Relaxed structures from a DFT study of F on C's site next to P on Si's site in SiC (P63mc)

They can include metastable forms and reference structures, such as a clean host or a free molecule. Learned potentials proposed many of the starting structures, and made any amorphous part.

A periodic cell (C199FPSi199), relaxed in HSE06:
400
Lattice="15.3642 0 0 -7.6821 13.3058 0 0 0 20.1129" pbc="T T T"
Si 6.143 0.002 0
Si 7.681 2.663 -0.002
Si -0.003 5.323 -0.001
Si 6.145 5.324 -0.002
Si 9.216 5.324 0
Si 12.287 5.325 -0.001
Si -1.54 7.985 0.003
Si 1.532 7.983 0
Si 10.751 7.986 0.003
Si -3.077 10.647 0.003
Si -0.005 10.645 0.001
C 12.264 0.005 1.845
C 1.554 2.678 1.842
C 13.806 2.676 1.843
C 6.133 10.622 1.844
C 3.079 0.008 1.865
C 6.14 0.002 1.888
C 9.208 0.001 1.88
C 15.353 0.005 1.871
C 4.611 2.665 1.882
C 7.68 2.663 1.885
C 10.75 2.662 1.879
C -0.005 5.32 1.888
C 3.071 5.324 1.885
C 6.144 5.324 1.884
C 9.215 5.325 1.886
C 12.285 5.326 1.887
C -1.544 7.984 1.891
C 1.529 7.981 1.886
C 4.603 7.979 1.881
C 7.677 7.985 1.882
C 10.748 7.989 1.891
C -3.083 10.649 1.893
C -0.01 10.644 1.887
C 3.062 10.641 1.878
C 9.212 10.641 1.867
Si -0.001 1.834 2.415
Si 6.092 12.39 2.422
Si 3.074 1.781 2.499
Si 6.146 1.777 2.515
Si 9.215 1.774 2.512
Si 12.287 1.773 2.496
Si -1.545 4.436 2.514
Si 1.537 4.438 2.512
Si 4.609 4.439 2.514
Si 7.68 4.437 2.515
Si 10.751 4.436 2.515
Si -3.082 7.099 2.521
Si -0.008 7.094 2.519
Si 3.067 7.096 2.514
Si 6.141 7.098 2.514
Si 9.213 7.099 2.517
Si -4.621 9.763 2.524
Si -1.547 9.758 2.521
Si 1.526 9.755 2.514
Si 4.597 9.751 2.505
Si 7.673 9.759 2.503
Si -6.124 12.411 2.457
Si -3.077 12.424 2.519
Si -0.007 12.418 2.515
Si 3.057 12.415 2.503
C 0.007 1.842 4.264
C 6.09 12.384 4.278
C 3.078 1.782 4.396
C 6.148 1.777 4.406
C 9.219 1.771 4.404
C 12.294 1.763 4.39
C -1.544 4.421 4.413
C 1.538 4.428 4.414
C 4.611 4.439 4.406
C 7.682 4.437 4.406
C 10.752 4.431 4.406
C -3.087 7.098 4.414
C -0.012 7.087 4.411
C 3.064 7.094 4.405
C 6.141 7.101 4.405
C 9.211 7.101 4.408
C -4.641 9.779 4.422
C -1.556 9.76 4.413
C 1.52 9.751 4.405
C 4.595 9.753 4.397
C 7.669 9.766 4.397
C -6.146 12.436 4.351
C -3.09 12.431 4.42
C -0.01 12.417 4.406
C 3.058 12.411 4.395
Si 15.318 0.033 4.535
Si 3.057 0.024 5.034
Si 6.143 0.005 5.033
Si 1.54 2.648 5.015
Si 13.835 2.635 5.028
Si 4.617 2.669 5.029
Si 7.687 2.663 5.028
Si 10.76 2.654 5.025
Si -0.006 5.308 5.034
Si 3.073 5.322 5.031
Si 6.148 5.327 5.029
Si 9.219 5.324 5.028
Si 12.287 5.317 5.033
Si -1.549 7.981 5.033
Si 1.525 7.976 5.029
Si 4.6 7.981 5.028
Si 7.675 7.992 5.028
Si 10.739 7.997 5.035
Si -0.014 10.642 5.03
Si 3.057 10.637 5.024
Si 6.131 10.641 5.015
Si -3.095 10.653 5.039
Si 9.175 10.681 5.046
Si 1.53 13.302 5.027
Si 4.598 13.294 5.006
F 15.065 0.232 6.108
C 6.161 0.005 6.917
C 3.099 0.053 6.947
C 13.879 2.528 6.931
C 1.584 2.632 6.937
C 10.771 2.647 6.91
C 4.633 2.673 6.916
C 7.697 2.664 6.914
C 0.002 5.284 6.919
C 3.078 5.322 6.915
C 6.155 5.331 6.914
C 9.225 5.325 6.913
C 12.3 5.297 6.918
C -1.549 7.977 6.918
C 1.521 7.967 6.915
C 4.596 7.973 6.913
C 7.677 7.999 6.913
C 10.732 8.012 6.92
C -0.02 10.64 6.916
C 3.041 10.624 6.91
C 6.099 10.618 6.899
C -3.104 10.665 6.924
C 9.12 10.772 6.937
C 1.537 13.298 6.913
C 4.591 13.267 6.891
Si 7.696 0.888 7.544
Si 10.767 0.87 7.534
Si 9.238 3.547 7.541
Si 12.333 3.49 7.542
Si 3.099 3.554 7.549
Si 6.166 3.559 7.544
Si -1.534 6.193 7.543
Si 1.533 6.192 7.544
Si 4.612 6.209 7.544
Si 7.692 6.222 7.542
Si 10.757 6.213 7.543
Si -3.086 8.881 7.546
Si -0.011 8.864 7.543
Si 3.058 8.856 7.541
Si 6.13 8.87 7.537
Si 9.182 8.938 7.547
Si -1.549 11.537 7.547
Si 1.521 11.524 7.541
Si 4.579 11.505 7.532
Si 13.87 0.634 7.641
P 1.611 0.905 7.644
Si 4.646 0.908 7.554
Si 0.004 3.492 7.553
Si -4.65 11.564 7.56
Si 7.48 11.658 7.689
C 4.635 0.894 9.443
C 7.696 0.889 9.436
C 10.768 0.879 9.431
C 0.015 3.535 9.447
C 9.232 3.548 9.433
C 12.307 3.539 9.435
C 3.091 3.558 9.439
C 6.16 3.554 9.436
C -1.531 6.205 9.435
C 1.54 6.205 9.436
C 4.616 6.212 9.436
C 7.69 6.216 9.434
C 10.762 6.211 9.434
C -3.072 8.875 9.437
C -0.001 8.868 9.435
C 3.07 8.866 9.434
C 6.143 8.873 9.435
C 9.22 8.882 9.439
C -1.536 11.534 9.438
C 1.535 11.529 9.434
C 4.61 11.526 9.434
C 1.604 0.918 9.488
C 13.835 0.883 9.505
C -4.612 11.545 9.452
C 7.684 11.511 9.539
Si 0.017 -0.001 10.093
Si 3.116 0.007 10.091
Si 6.163 0.002 10.061
Si -1.527 2.656 10.074
Si 1.566 2.686 10.087
Si 4.625 2.668 10.062
Si 7.695 2.663 10.055
Si 10.768 2.655 10.052
Si -3.067 5.316 10.051
Si 0.005 5.316 10.057
Si 3.082 5.329 10.059
Si 6.155 5.328 10.056
Si 9.226 5.324 10.053
Si -4.609 7.987 10.053
Si -1.536 7.981 10.055
Si 1.535 7.981 10.055
Si 4.611 7.986 10.056
Si 7.683 7.992 10.055
Si -6.141 10.642 10.089
Si -3.073 10.648 10.06
Si 0 10.643 10.056
Si 3.073 10.641 10.056
Si 6.138 10.637 10.089
Si 1.547 13.303 10.054
Si 4.614 13.296 10.075
C 6.155 0 11.947
C 4.618 2.665 11.947
C 7.69 2.663 11.942
C 10.762 2.659 11.94
C -3.069 5.321 11.94
C 0.004 5.323 11.945
C 3.078 5.326 11.945
C 6.152 5.326 11.942
C 9.223 5.323 11.94
C -4.607 7.985 11.942
C -1.535 7.983 11.941
C 1.537 7.983 11.942
C 4.611 7.985 11.944
C 7.685 7.987 11.943
C -3.068 10.645 11.947
C 0.002 10.644 11.943
C 3.073 10.643 11.944
C 1.543 13.304 11.942
C 0.02 0.008 11.973
C 3.09 0.001 11.966
C -1.528 2.666 11.958
C 1.547 2.67 11.964
C -6.133 10.643 11.969
C 6.14 10.641 11.967
C 4.612 13.3 11.958
Si 0.008 1.781 12.587
Si 3.084 1.779 12.582
Si 6.155 1.776 12.572
Si 9.225 1.773 12.569
Si 12.298 1.774 12.574
Si -1.533 4.438 12.576
Si 1.541 4.443 12.58
Si 4.615 4.44 12.572
Si 7.688 4.437 12.569
Si 10.759 4.435 12.567
Si -3.071 7.095 12.568
Si 0.001 7.097 12.57
Si 3.075 7.099 12.571
Si 6.149 7.1 12.57
Si 9.222 7.098 12.569
Si -4.601 9.756 12.582
Si -1.533 9.756 12.571
Si 1.537 9.756 12.57
Si 4.606 9.756 12.581
Si 7.686 9.759 12.58
Si -6.132 12.419 12.59
Si -3.06 12.417 12.583
Si 0.007 12.418 12.572
Si 3.075 12.415 12.576
Si 6.153 12.42 12.581
C 0.004 1.779 14.474
C 3.079 1.777 14.47
C 6.15 1.775 14.464
C 9.221 1.774 14.461
C 12.294 1.775 14.465
C -1.535 4.44 14.466
C 1.539 4.441 14.469
C 4.612 4.438 14.464
C 7.685 4.437 14.462
C 10.757 4.436 14.46
C -3.071 7.097 14.461
C 0 7.098 14.463
C 3.073 7.099 14.462
C 6.147 7.098 14.463
C 9.221 7.098 14.462
C -4.603 9.756 14.471
C -1.534 9.757 14.464
C 1.536 9.757 14.463
C 4.607 9.757 14.47
C 7.685 9.758 14.469
C -6.138 12.42 14.476
C -3.066 12.418 14.471
C 0.003 12.418 14.463
C 3.073 12.417 14.466
C 6.15 12.42 14.47
Si 0.004 0.002 15.086
Si 3.08 0.001 15.088
Si 6.151 0 15.086
Si 9.22 0 15.083
Si 12.292 0.001 15.082
Si -1.535 2.665 15.084
Si 1.541 2.666 15.087
Si 4.615 2.664 15.084
Si 7.686 2.662 15.082
Si 10.756 2.663 15.08
Si -3.072 5.325 15.082
Si 0.001 5.327 15.085
Si 3.075 5.327 15.084
Si 6.149 5.325 15.083
Si 9.221 5.324 15.082
Si -4.606 7.983 15.085
Si -1.536 7.984 15.084
Si 1.536 7.984 15.084
Si 4.609 7.983 15.084
Si 7.684 7.983 15.083
Si -6.141 10.644 15.087
Si -3.068 10.643 15.089
Si 0.001 10.644 15.084
Si 3.071 10.644 15.085
Si 6.146 10.644 15.084
C 0 0.002 16.969
C 3.076 0.002 16.972
C 6.148 0.001 16.971
C 9.216 0 16.968
C 12.288 0.001 16.966
C -1.538 2.665 16.968
C 1.539 2.665 16.97
C 4.614 2.664 16.967
C 7.683 2.663 16.969
C 10.752 2.664 16.964
C -3.074 5.326 16.968
C -0.001 5.326 16.97
C 3.074 5.326 16.968
C 6.147 5.324 16.969
C 9.219 5.324 16.969
C -4.609 7.984 16.972
C -1.538 7.985 16.971
C 1.534 7.984 16.97
C 4.607 7.982 16.968
C 7.683 7.982 16.967
C -6.144 10.644 16.972
C -3.071 10.645 16.974
C -0.002 10.645 16.971
C 3.069 10.644 16.969
C 6.144 10.644 16.968
Si 1.538 0.889 17.591
Si 4.613 0.89 17.595
Si 7.682 0.889 17.598
Si 10.75 0.891 17.589
Si 13.826 0.889 17.588
Si -0.001 3.553 17.591
Si 3.078 3.553 17.591
Si 6.148 3.551 17.597
Si 9.218 3.551 17.596
Si 12.286 3.553 17.59
Si -1.538 6.211 17.599
Si 1.536 6.211 17.598
Si 4.61 6.21 17.597
Si 7.683 6.21 17.597
Si 10.754 6.211 17.6
Si -3.074 8.871 17.602
Si -0.002 8.871 17.6
Si 3.071 8.87 17.597
Si 6.145 8.867 17.59
Si 9.218 8.869 17.596
Si -4.608 11.532 17.597
Si -1.537 11.533 17.601
Si 1.533 11.533 17.598
Si 4.605 11.531 17.59
Si 7.681 11.532 17.591
C 1.536 0.89 19.481
C 4.611 0.892 19.485
C 7.678 0.889 19.49
C 10.743 0.893 19.477
C 13.821 0.89 19.478
C -0.002 3.552 19.48
C 3.081 3.555 19.477
C 6.147 3.551 19.489
C 9.215 3.552 19.488
C 12.28 3.556 19.477
C -1.539 6.211 19.493
C 1.534 6.209 19.491
C 4.608 6.209 19.489
C 7.681 6.21 19.489
C 10.752 6.213 19.493
C -3.076 8.873 19.495
C -0.004 8.871 19.492
C 3.069 8.869 19.489
C 6.142 8.862 19.477
C 9.216 8.869 19.487
C -4.611 11.533 19.488
C -1.541 11.533 19.494
C 1.53 11.532 19.489
C 4.602 11.53 19.478
C 7.678 11.531 19.481
Si 3.076 0.005 20.095
Si 9.212 0.002 20.107
Si 12.276 0.004 20.083
Si 15.36 0.002 20.088
Si 1.545 2.672 20.082
Si 4.612 2.666 20.107
Si 10.749 2.664 20.105
Si 13.815 2.671 20.082
Si 3.072 5.324 20.11
Si 4.605 7.981 20.108
Si 7.679 7.982 20.108
Si 3.066 10.643 20.106
Si 6.138 10.633 20.083
Si 9.215 10.641 20.097

A periodic cell (C199FPSi199), relaxed in HSE06:
400
Lattice="15.3642 0 0 -7.6821 13.3058 0 0 0 20.1129" pbc="T T T"
Si -1.528 2.645 0.02
Si 1.531 2.644 0.019
Si 4.609 2.653 0.002
Si 7.683 2.656 0
Si 10.757 2.654 0.003
Si 0.002 5.311 0.008
Si 3.07 5.311 0.005
Si 6.145 5.317 -0.001
Si 9.22 5.317 -0.001
Si 12.296 5.312 0.004
Si -1.534 7.975 -0.001
Si 1.537 7.976 0
Si 4.609 13.299 0
Si 7.684 13.294 0.007
C 1.527 2.631 1.915
C 13.842 2.632 1.917
C 4.61 2.65 1.889
C 7.683 2.654 1.886
C 10.757 2.651 1.89
C 0.003 5.303 1.896
C 3.068 5.303 1.893
C 6.146 5.313 1.885
C 9.221 5.313 1.885
C 12.299 5.304 1.891
C -1.531 7.97 1.884
C 1.537 7.97 1.886
C 4.607 7.968 1.88
C 7.684 7.974 1.881
C 10.762 7.966 1.876
C -3.064 10.634 1.877
C 0.004 10.635 1.881
C 3.072 10.635 1.881
C 6.144 10.629 1.882
C 9.228 10.624 1.873
C -4.596 13.297 1.872
C -1.531 13.298 1.882
C 1.538 13.298 1.884
C 4.607 13.297 1.883
C 7.687 13.275 1.896
Si 3.077 1.758 2.521
Si 6.148 1.765 2.515
Si 9.219 1.766 2.516
Si 12.29 1.76 2.524
Si -1.53 4.411 2.528
Si 1.534 4.407 2.532
Si 4.61 4.424 2.517
Si 7.683 4.428 2.514
Si 10.756 4.425 2.517
Si -3.066 7.08 2.511
Si 0.003 7.079 2.518
Si 3.071 7.079 2.515
Si 6.146 7.088 2.511
Si 9.222 7.088 2.51
Si -4.596 9.738 2.5
Si -1.53 9.745 2.509
Si 1.538 9.745 2.512
Si 4.605 9.741 2.507
Si 7.685 9.749 2.509
Si -6.121 12.397 2.497
Si -3.064 12.408 2.509
Si 0.003 12.408 2.51
Si 3.073 12.408 2.513
Si 6.137 12.401 2.519
Si 0.003 1.716 2.582
C 3.082 1.754 4.416
C 6.149 1.766 4.407
C 9.215 1.768 4.41
C 12.28 1.763 4.418
C -1.528 4.398 4.421
C 1.531 4.387 4.43
C 4.611 4.425 4.409
C 7.683 4.431 4.407
C 10.754 4.429 4.41
C -3.06 7.074 4.401
C 0.004 7.071 4.411
C 3.067 7.071 4.406
C 6.147 7.091 4.403
C 9.222 7.092 4.402
C -4.575 9.721 4.382
C -1.524 9.74 4.401
C 1.536 9.741 4.404
C 4.592 9.728 4.392
C 7.688 9.756 4.402
C -6.064 12.364 4.363
C -3.049 12.405 4.405
C 0.004 12.406 4.4
C 3.063 12.407 4.406
C 6.103 12.385 4.398
C 0 1.64 4.523
Si 4.615 2.653 5.032
Si 7.68 2.659 5.029
Si 10.746 2.659 5.035
Si 0.003 5.294 5.037
Si 3.069 5.298 5.033
Si 6.146 5.32 5.027
Si 9.217 5.322 5.028
Si 12.296 5.307 5.027
Si -4.595 7.964 5.02
Si -1.529 7.967 5.025
Si 1.537 7.967 5.027
Si 4.602 7.966 5.023
Si 7.684 7.983 5.021
Si -6.099 10.608 5.001
Si -3.056 10.628 5.017
Si 0.005 10.633 5.024
Si 3.069 10.631 5.023
Si 6.119 10.621 5.014
Si -4.579 13.288 5.02
Si -1.522 13.298 5.027
Si 1.528 13.298 5.024
Si 4.59 13.3 5.03
Si 1.528 2.598 5.057
Si 13.824 2.617 5.056
Si 7.728 13.028 5.111
C 3.18 0.022 6.926
C 6.174 0 6.911
C 12.16 0.025 6.927
C 4.622 2.671 6.919
C 7.674 2.67 6.917
C 10.724 2.682 6.926
C 13.742 2.75 6.946
C 0.005 5.299 6.925
C 3.076 5.319 6.918
C 6.146 5.333 6.913
C 9.21 5.338 6.915
C -3.092 5.361 6.913
C -4.599 7.98 6.906
C -1.528 7.977 6.912
C 1.537 7.976 6.914
C 4.605 7.979 6.909
C 7.683 7.998 6.906
C -6.061 10.596 6.876
C -3.047 10.644 6.904
C 0.005 10.638 6.911
C 3.064 10.646 6.91
C 6.102 10.635 6.89
C 1.493 13.304 6.91
C 1.569 2.629 6.96
F 14.678 0.379 7.061
Si 7.737 11.527 7.246
P 1.688 0.866 7.547
Si 7.673 0.895 7.546
Si 6.148 3.564 7.545
Si 9.196 3.57 7.548
Si -1.535 6.208 7.547
Si 1.539 6.203 7.546
Si 4.609 6.215 7.542
Si 7.677 6.228 7.539
Si 10.744 6.231 7.543
Si -3.066 8.87 7.537
Si 0.004 8.868 7.541
Si 3.072 8.871 7.538
Si 6.138 8.882 7.531
Si 9.235 8.865 7.532
Si -4.577 11.528 7.53
Si -1.521 11.534 7.539
Si 1.529 11.531 7.541
Si 4.59 11.546 7.542
Si 4.675 0.905 7.552
Si 10.654 0.902 7.551
Si -0.014 3.528 7.573
Si 3.09 3.555 7.559
Si 12.23 3.629 7.558
Si 13.426 1.111 7.688
C 7.686 11.604 9.271
C 1.581 0.925 9.404
C 4.627 0.903 9.438
C 7.677 0.901 9.439
C 10.724 0.908 9.446
C 3.085 3.569 9.444
C 6.146 3.565 9.438
C 9.205 3.568 9.44
C -1.54 6.216 9.439
C 1.536 6.215 9.438
C 4.611 6.227 9.435
C 7.678 6.229 9.432
C 10.745 6.232 9.436
C -3.073 8.88 9.43
C 0 8.876 9.434
C 3.071 8.881 9.432
C 6.147 8.895 9.421
C 9.214 8.894 9.421
C -1.533 11.541 9.433
C 1.532 11.542 9.435
C -4.598 11.55 9.417
C 4.597 11.557 9.43
C 13.754 0.945 9.484
C -0.005 3.55 9.456
C 12.266 3.582 9.451
Si -0.009 0.031 9.979
Si 4.614 8.004 10.05
Si 7.68 8.006 10.046
Si -6.163 10.689 9.99
Si -3.071 10.655 10.049
Si 6.165 10.689 9.989
Si 3.097 0.014 10.053
Si 6.15 0.007 10.062
Si 9.202 0.008 10.066
Si 12.248 0.011 10.091
Si -1.561 2.709 10.099
Si 1.555 2.688 10.061
Si 4.616 2.675 10.064
Si 7.676 2.675 10.062
Si 10.734 2.683 10.069
Si -0.002 5.334 10.063
Si 3.079 5.341 10.061
Si 6.145 5.339 10.057
Si 9.21 5.343 10.058
Si -3.087 5.351 10.068
Si -4.617 8.007 10.052
Si -1.538 7.993 10.056
Si 1.537 7.992 10.056
Si -0.001 10.651 10.056
Si 3.07 10.655 10.053
C -0.004 0.024 11.89
C 3.074 0.013 11.935
C 6.145 0.008 11.947
C 1.537 2.673 11.943
C 4.61 2.672 11.947
C 7.679 2.671 11.947
C -0.003 5.333 11.948
C 3.074 5.335 11.946
C 6.145 5.334 11.943
C 9.214 5.336 11.944
C -4.615 8 11.937
C -1.539 7.993 11.942
C 1.536 7.992 11.942
C 4.611 7.998 11.936
C 7.68 7.999 11.933
C -6.158 10.67 11.898
C -3.075 10.656 11.935
C -0.001 10.652 11.943
C 3.071 10.655 11.939
C 6.156 10.67 11.898
C 9.211 0.008 11.95
C 12.274 0.012 11.96
C -1.547 2.686 11.967
C 10.746 2.675 11.952
C -3.079 5.34 11.951
Si 7.681 9.777 12.546
Si -6.155 12.435 12.544
Si 6.148 12.434 12.549
Si -0.003 1.787 12.562
Si 3.073 1.785 12.571
Si 6.144 1.782 12.576
Si 9.212 1.783 12.579
Si 12.281 1.788 12.584
Si 1.536 4.448 12.575
Si 4.61 4.447 12.574
Si 7.679 4.446 12.573
Si 10.749 4.45 12.578
Si -1.541 4.457 12.587
Si -3.078 7.113 12.574
Si -0.001 7.107 12.573
Si 3.075 7.109 12.571
Si 6.146 7.11 12.566
Si 9.214 7.111 12.567
Si -4.621 9.777 12.55
Si -1.54 9.766 12.569
Si 1.536 9.765 12.57
Si 4.618 9.776 12.55
Si -3.075 12.427 12.569
Si -0.004 12.424 12.576
Si 3.063 12.424 12.582
C -4.616 9.768 14.448
C 4.613 9.767 14.449
C 7.681 9.767 14.445
C -6.151 12.428 14.443
C 6.147 12.428 14.447
C -0.002 1.779 14.456
C 3.072 1.78 14.462
C 6.144 1.779 14.466
C 9.216 1.779 14.469
C 12.288 1.781 14.471
C -1.538 4.445 14.473
C 1.535 4.441 14.466
C 4.609 4.441 14.465
C 7.681 4.441 14.465
C 10.753 4.442 14.468
C -3.076 7.104 14.464
C -0.001 7.102 14.465
C 3.074 7.103 14.463
C 6.146 7.103 14.458
C 9.216 7.104 14.459
C -1.539 9.762 14.461
C 1.536 9.762 14.462
C -3.075 12.424 14.46
C -0.002 12.422 14.466
C 3.069 12.423 14.469
Si -0.001 0.006 15.077
Si 3.069 0.004 15.078
Si 6.144 0.004 15.084
Si 9.216 0.004 15.088
Si 12.292 0.004 15.082
Si -1.537 2.667 15.087
Si 1.535 2.665 15.084
Si 4.608 2.667 15.086
Si 7.68 2.667 15.088
Si 10.752 2.668 15.091
Si -3.076 5.33 15.091
Si 0 5.328 15.091
Si 3.073 5.327 15.087
Si 6.145 5.329 15.084
Si 9.216 5.33 15.085
Si -4.613 7.993 15.078
Si -1.538 7.988 15.085
Si 1.537 7.987 15.085
Si 4.611 7.991 15.078
Si 7.681 7.992 15.076
Si -3.077 10.649 15.077
Si -0.001 10.647 15.084
Si 3.074 10.647 15.081
Si -6.15 10.653 15.071
Si 6.148 10.653 15.073
C 0 -0.001 16.966
C 3.071 0 16.965
C 6.145 0 16.969
C 9.218 0 16.972
C 12.293 -0.001 16.969
C -1.535 2.66 16.974
C 1.535 2.66 16.972
C 4.607 2.662 16.972
C 7.681 2.662 16.973
C 10.756 2.662 16.976
C -3.072 5.321 16.976
C 0.001 5.32 16.977
C 3.072 5.32 16.973
C 6.145 5.323 16.97
C 9.218 5.324 16.971
C -4.609 7.984 16.965
C -1.536 7.982 16.971
C 1.537 7.981 16.971
C 4.609 7.984 16.966
C 7.681 7.985 16.963
C -6.147 10.646 16.96
C -3.073 10.643 16.964
C 0 10.643 16.969
C 3.074 10.643 16.967
C 6.146 10.646 16.962
Si 1.535 0.885 17.6
Si 4.609 0.886 17.595
Si 7.682 0.887 17.6
Si 10.756 0.886 17.6
Si 13.83 0.885 17.602
Si 0 3.544 17.607
Si 3.07 3.545 17.605
Si 6.144 3.548 17.6
Si 9.218 3.549 17.602
Si 12.295 3.545 17.607
Si -1.535 6.207 17.604
Si 1.536 6.207 17.604
Si 4.608 6.208 17.599
Si 7.682 6.211 17.597
Si 10.755 6.209 17.599
Si -3.072 8.869 17.596
Si 0.001 8.868 17.599
Si 3.073 8.869 17.598
Si 6.146 8.871 17.594
Si 9.218 8.87 17.592
Si -4.61 11.53 17.592
Si -1.536 11.53 17.595
Si 1.537 11.53 17.597
Si 4.61 11.53 17.596
Si 7.682 11.531 17.595
C 1.536 0.877 19.494
C 4.613 0.882 19.485
C 7.684 0.883 19.49
C 10.756 0.882 19.49
C 13.831 0.877 19.496
C 0.001 3.537 19.502
C 3.067 3.537 19.501
C 6.145 3.543 19.492
C 9.221 3.543 19.493
C 12.299 3.536 19.502
C -1.533 6.201 19.495
C 1.536 6.201 19.496
C 4.607 6.2 19.491
C 7.683 6.204 19.489
C 10.759 6.2 19.49
C -3.07 8.863 19.487
C 0.002 8.864 19.49
C 3.073 8.864 19.489
C 6.145 8.863 19.486
C 9.221 8.861 19.482
C -4.607 11.525 19.484
C -1.534 11.527 19.486
C 1.538 11.527 19.488
C 4.61 11.525 19.488
C 7.684 11.523 19.487
Si 4.609 7.975 20.109
Si 7.683 7.978 20.108
Si 10.758 7.974 20.106
Si -3.069 10.638 20.106
Si 0.002 10.638 20.109
Si 3.073 10.638 20.109
Si 6.146 10.636 20.11
Si 9.222 10.634 20.104
Si -4.603 13.299 20.105
Si -1.534 13.3 20.109
Si 1.538 13.3 20.111
